Relaxed structures: C2/c Pd5B2(100) on C2/c SnNb2O6(100)

1 cell of Pd5B2(100) on 1 of SnNb2O6(100), with [010] along [010]; the film is strained by +1.3% and −1.7% in the plane and +0.7% along its normal. The learned potential PET-MAD placed the film on the substrate, for up to three pairs of terminations. DFT then relaxed up to 6 Å on each side of the interface, with the rest of the substrate held and the rest of the film rigid, and the same atoms of each slab alone.

The interface (8 B, 12 Nb, 36 O, 20 Pd and 6 Sn atoms), relaxed in r2SCAN+rVV10:
82
Lattice="4.8764 0 0 0 5.5504 0 0 0 50.4" pbc="T T F"
Sn 1.002 0.714 6.51
O 1.975 4.568 7.283
O 2.613 1.699 7.404
O 4.797 0.149 8.36
O 0.109 2.809 8.452
Nb 1.266 4.153 8.919
Nb 3.534 1.459 8.955
O 2.186 0.389 9.846
O 2.714 3.182 9.818
O 0.252 4.394 10.82
O 4.595 1.603 10.88
Nb 1.17 0.624 11.722
Nb 3.706 3.399 11.722
O 2.236 2.053 12.18
O 2.641 4.829 12.18
O 0.387 0.192 13.379
O 4.489 2.967 13.379
Sn 3.736 1.088 14.615
Sn 1.141 3.863 14.615
O 0.387 1.984 15.851
O 4.489 4.759 15.851
O 2.236 0.122 17.05
O 2.641 2.897 17.05
Nb 1.17 1.551 17.508
Nb 3.706 4.326 17.508
O 4.569 0.594 18.358
O 0.307 3.369 18.358
O 2.131 1.731 19.411
O 2.745 4.506 19.411
Nb 3.608 0.774 20.261
Nb 1.268 3.55 20.261
O 4.674 2.203 20.719
O 0.203 4.978 20.719
O 2.825 0.342 21.918
O 2.051 3.117 21.918
Sn 1.298 1.238 23.154
Sn 3.579 4.013 23.154
O 2.825 2.134 24.39
O 2.051 4.909 24.39
O 4.674 0.272 25.589
O 0.203 3.047 25.589
Nb 3.603 1.692 26.045
Nb 1.27 4.472 26.051
O 2.161 0.716 26.943
O 2.734 3.499 26.891
O 4.582 1.886 27.944
O 0.273 4.678 27.925
Nb 1.169 0.939 28.833
Nb 3.744 3.659 28.784
O 2.285 2.314 29.301
O 2.554 5.006 29.356
O 4.66 3.331 30.371
O 0.43 0.46 30.48
Sn 1.389 4.309 31.322
Pd 4.261 0.788 32.496
Pd 3.589 3.5 32.502
Pd 1.103 2.744 33.682
Pd 1.928 5.506 33.724
B 3.036 1.881 33.892
B 4.814 4.712 33.871
Pd 4.308 0.708 35.196
Pd 3.67 3.47 35.198
Pd 1.876 1.579 36.131
Pd 1.212 4.35 36.146
B 0.548 0.423 37.344
B 2.524 3.198 37.361
Pd 4.41 2.322 37.659
Pd 3.545 5.103 37.662
Pd 1.884 1.531 38.838
Pd 1.183 4.307 38.836
Pd 4.432 0.718 40.116
Pd 3.51 3.492 40.116
B 0.559 2.641 40.221
B 2.506 5.414 40.228
Pd 1.942 1.456 41.507
Pd 1.119 4.231 41.507
Pd 4.397 2.246 42.684
Pd 3.541 5.023 42.685
B 2.792 1.203 43.502
B 0.268 3.974 43.501
Pd 0.996 0.312 43.972
Pd 2.067 3.089 43.972

The strained slab of C2/c Pd5B2(100) alone (8 B and 20 Pd atoms), relaxed in r2SCAN+rVV10:
28
Lattice="4.8764 0 0 0 5.5504 0 0 0 25.6" pbc="T T F"
Pd 4.303 0.809 7.061
Pd 3.559 3.585 7.061
Pd 1.078 2.76 8.235
Pd 1.908 5.535 8.235
B 3.018 1.91 8.327
B 4.845 4.685 8.326
Pd 4.248 0.679 9.716
Pd 3.616 3.454 9.716
Pd 1.823 1.561 10.654
Pd 1.165 4.336 10.653
B 0.513 0.399 11.865
B 2.474 3.174 11.866
Pd 4.361 2.293 12.167
Pd 3.504 5.068 12.167
Pd 1.845 1.5 13.352
Pd 1.143 4.277 13.35
Pd 4.392 0.687 14.63
Pd 3.471 3.461 14.63
B 0.519 2.61 14.735
B 2.467 5.383 14.743
Pd 1.902 1.425 16.021
Pd 1.08 4.2 16.021
Pd 4.358 2.215 17.198
Pd 3.501 4.992 17.199
B 2.752 1.172 18.016
B 0.228 3.943 18.015
Pd 0.956 0.281 18.486
Pd 2.027 3.058 18.486

The interface (8 B, 12 Nb, 36 O, 20 Pd and 6 Sn atoms), relaxed in r2SCAN+rVV10:
82
Lattice="4.8764 0 0 0 5.5504 0 0 0 51.2" pbc="T T F"
Sn 1.002 0.714 6.826
O 1.975 4.568 7.599
O 2.613 1.699 7.72
O 4.797 0.149 8.677
O 0.109 2.809 8.769
Nb 1.266 4.153 9.235
Nb 3.534 1.459 9.272
O 2.714 3.182 10.134
O 2.186 0.389 10.162
O 0.252 4.394 11.136
O 4.595 1.603 11.196
Nb 1.17 0.624 12.038
Nb 3.706 3.399 12.038
O 2.236 2.053 12.496
O 2.641 4.829 12.496
O 0.387 0.192 13.695
O 4.489 2.967 13.695
Sn 3.736 1.088 14.931
Sn 1.141 3.863 14.931
O 0.387 1.984 16.168
O 4.489 4.759 16.168
O 2.236 0.122 17.367
O 2.641 2.897 17.367
Nb 1.17 1.551 17.825
Nb 3.706 4.326 17.825
O 4.569 0.594 18.674
O 0.307 3.369 18.674
O 2.131 1.731 19.727
O 2.745 4.506 19.727
Nb 3.608 0.774 20.577
Nb 1.268 3.55 20.577
O 4.674 2.203 21.035
O 0.203 4.978 21.035
O 2.825 0.342 22.234
O 2.051 3.117 22.234
Sn 1.298 1.238 23.47
Sn 3.579 4.013 23.47
O 2.825 2.134 24.707
O 2.051 4.909 24.707
O 4.674 0.272 25.906
O 0.203 3.047 25.906
Nb 3.607 1.696 26.361
Nb 1.271 4.471 26.369
O 2.734 3.504 27.212
O 2.159 0.72 27.254
O 0.275 4.672 28.243
O 4.583 1.892 28.259
Nb 1.172 0.945 29.134
Nb 3.737 3.668 29.111
O 2.285 2.32 29.613
O 2.561 5.02 29.666
O 4.648 3.342 30.712
O 0.419 0.468 30.775
Sn 1.354 4.348 31.678
Pd 4.193 0.747 32.765
Pd 3.536 3.434 32.775
Pd 1.059 2.719 34.054
B 4.778 4.679 34.075
Pd 1.874 5.47 34.136
B 2.96 1.826 34.151
Pd 4.276 0.703 35.449
Pd 3.634 3.471 35.461
Pd 1.933 1.53 36.606
Pd 1.086 4.309 36.659
B 0.087 2.412 36.996
B 2.957 5.178 36.963
Pd 4.282 0.78 38.147
Pd 3.603 3.557 38.148
Pd 1.163 2.691 39.118
Pd 1.844 5.465 39.118
B 0.524 1.091 40.324
B 2.479 3.866 40.325
Pd 3.521 1.973 40.634
Pd 4.361 4.748 40.634
Pd 1.832 0.002 41.798
Pd 1.172 2.776 41.8
Pd 4.353 0.805 43.165
B 2.427 1.669 43.24
Pd 3.527 3.58 43.165
B 0.575 4.444 43.238
Pd 1.886 0.013 44.453
Pd 1.114 2.789 44.456

The strained slab of C2/c Pd5B2(100) alone (8 B and 20 Pd atoms), relaxed in r2SCAN+rVV10:
28
Lattice="4.8764 0 0 0 5.5504 0 0 0 25.6" pbc="T T F"
Pd 4.273 0.765 6.978
Pd 3.511 3.54 6.978
B 2.944 1.876 8.178
B 4.839 4.651 8.178
Pd 1.041 2.731 8.314
Pd 1.866 5.506 8.313
Pd 4.213 0.748 9.627
Pd 3.57 3.523 9.627
Pd 1.883 1.583 10.827
Pd 1.025 4.358 10.826
B 4.873 2.435 11.087
B 2.91 5.21 11.088
Pd 4.233 0.827 12.314
Pd 3.554 3.603 12.314
Pd 1.114 2.737 13.284
Pd 1.795 5.511 13.284
B 0.475 1.137 14.49
B 2.43 3.913 14.492
Pd 3.472 2.019 14.801
Pd 4.312 4.794 14.8
Pd 1.783 0.048 15.964
Pd 1.123 2.822 15.966
Pd 4.304 0.851 17.332
Pd 3.477 3.627 17.331
B 2.378 1.715 17.407
B 0.526 4.49 17.404
Pd 1.837 0.059 18.62
Pd 1.065 2.836 18.623

The interface (8 B, 12 Nb, 36 O, 20 Pd and 6 Sn atoms), relaxed in r2SCAN+rVV10:
82
Lattice="4.8764 0 0 0 5.5504 0 0 0 51.2" pbc="T T F"
Sn 1.002 0.714 6.694
O 1.975 4.568 7.467
O 2.613 1.699 7.588
O 4.797 0.149 8.544
O 0.109 2.809 8.636
Nb 3.534 1.459 9.139
Nb 1.266 4.153 9.103
O 2.186 0.389 10.029
O 2.714 3.182 10.001
O 0.252 4.394 11.004
O 4.595 1.603 11.064
Nb 1.17 0.624 11.906
Nb 3.706 3.399 11.906
O 2.236 2.053 12.364
O 2.641 4.829 12.364
O 0.387 0.192 13.563
O 4.489 2.967 13.563
Sn 3.736 1.088 14.799
Sn 1.141 3.863 14.799
O 0.387 1.984 16.035
O 4.489 4.759 16.035
O 2.236 0.122 17.234
O 2.641 2.897 17.234
Nb 1.17 1.551 17.692
Nb 3.706 4.326 17.692
O 4.569 0.594 18.542
O 0.307 3.369 18.542
O 2.131 1.731 19.595
O 2.745 4.506 19.595
Nb 3.608 0.774 20.445
Nb 1.268 3.55 20.445
O 4.674 2.203 20.903
O 0.203 4.978 20.903
O 2.825 0.342 22.102
O 2.051 3.117 22.102
Sn 1.298 1.238 23.338
Sn 3.579 4.013 23.338
O 2.825 2.134 24.574
O 2.051 4.909 24.574
O 4.674 0.272 25.773
O 0.203 3.047 25.773
Nb 3.601 1.691 26.227
Nb 1.267 4.473 26.236
O 2.165 0.713 27.137
O 2.737 3.494 27.07
O 4.589 1.876 28.122
O 0.276 4.688 28.106
Nb 1.167 0.939 29.025
Nb 3.744 3.655 28.959
O 2.296 2.304 29.48
O 2.558 4.989 29.546
O 4.699 3.292 30.496
O 0.479 0.452 30.701
Sn 1.326 4.265 31.481
Pd 4.382 0.992 32.877
Pd 3.397 3.779 33.037
B 2.727 0.113 33.625
B 0.218 2.746 33.651
Pd 1.01 4.603 34.311
Pd 1.876 1.813 34.387
Pd 4.283 2.651 35.559
Pd 3.508 5.415 35.552
Pd 0.99 0.609 36.943
B 2.904 1.455 36.854
Pd 1.907 3.392 36.914
B 0.001 4.229 36.88
Pd 4.231 2.571 38.233
Pd 3.53 5.348 38.231
Pd 1.891 1.806 39.47
Pd 0.997 4.58 39.468
B 4.853 0.934 39.703
B 2.909 3.709 39.703
Pd 4.207 2.535 40.938
Pd 3.555 5.31 40.937
Pd 1.129 0.631 41.878
Pd 1.756 3.407 41.877
B 0.538 2.169 43.254
B 2.34 4.945 43.257
Pd 3.479 1.317 43.381
Pd 4.275 4.092 43.378
Pd 1.079 0.49 44.54
Pd 1.794 3.263 44.539

The strained slab of C2/c Pd5B2(100) alone (8 B and 20 Pd atoms), relaxed in r2SCAN+rVV10:
28
Lattice="4.8764 0 0 0 5.5504 0 0 0 25.6" pbc="T T F"
Pd 4.403 0.918 7.103
Pd 3.344 3.693 7.103
B 2.602 0.049 7.529
B 0.269 2.825 7.529
Pd 1.849 1.777 8.367
Pd 1.022 4.553 8.368
Pd 4.286 2.566 9.531
Pd 3.462 5.341 9.531
B 2.894 1.385 10.834
B 4.855 4.161 10.834
Pd 0.976 0.537 10.924
Pd 1.895 3.312 10.924
Pd 4.225 2.488 12.212
Pd 3.523 5.265 12.211
Pd 1.884 1.723 13.45
Pd 0.991 4.497 13.447
B 4.847 0.851 13.683
B 2.903 3.626 13.683
Pd 4.2 2.451 14.918
Pd 3.549 5.227 14.917
Pd 1.123 0.548 15.858
Pd 1.75 3.324 15.856
B 0.532 2.086 17.233
B 2.333 4.862 17.237
Pd 3.473 1.234 17.361
Pd 4.269 4.009 17.358
Pd 1.073 0.407 18.52
Pd 1.787 3.18 18.518
